Relaxed surfaces of HfZr3O8 (P1)

Miller indices refer to the conventional cell with roughly a = 5.1 Å, b = 5.1 Å, c = 5.3 Å, alpha = 89.9°, beta = 90.0°, gamma = 89.8°. A slab's termination, or an adsorbate's site, needn't be the most stable one. Unless it was free, the lattice is the bulk crystal's, which may come from another functional.

A (11-1) slab (4 Hf, 32 O and 12 Zr atoms), relaxed in r2SCAN with the first 21 atoms held:
48
Lattice="7.1684 0 0 -3.5615 6.3873 0 0 0 26.0839" pbc="T T F"
O 5.188 3.281 10.887
Zr -1.774 5.496 11.309
Zr -0.108 2.367 11.407
Hf 3.597 2.026 11.492
O 1.903 3.147 11.57
Zr 1.692 5.291 11.587
O 5.447 0.955 12.144
O -0.169 4.467 12.256
O 3.69 5.192 12.381
O 2.374 0.699 12.647
O 4.163 2.713 13.437
O 0.088 2.143 13.511
O 1.623 5.306 13.855
Zr 5.39 1.134 14.277
Zr 3.495 4.392 14.375
Hf 0.032 4.051 14.46
O -1.663 5.172 14.538
Zr 1.688 0.929 14.556
O 1.882 2.98 15.113
O 6.995 0.104 15.224
O 3.686 0.829 15.349
O 0.677 5.065 7.466
O 3.728 4.413 7.57
O 1.695 1.127 7.697
O 5.525 1.217 8.135
Zr 1.798 3.64 8.341
Zr 3.472 0.281 8.433
Hf 0.112 0.018 8.485
Zr 5.169 3.266 8.718
O -1.677 5.298 9.153
O 3.397 2.386 9.265
O 0.069 3.116 9.295
O 2.387 5.114 9.62
O 0.538 0.68 10.355
O 3.689 0.109 10.452
O -1.235 2.709 15.524
O 0.519 4.736 16.328
O 3.76 4.18 16.366
O 1.631 0.927 16.769
Zr 3.487 0.1 17.34
O 5.531 0.769 17.435
Zr 1.834 3.214 17.405
Hf 3.67 5.938 17.397
Zr 5.427 2.952 17.523
O 3.548 2.135 18.087
O -1.647 5.139 18.099
O 0.086 2.741 18.251
O 2.427 4.767 18.466
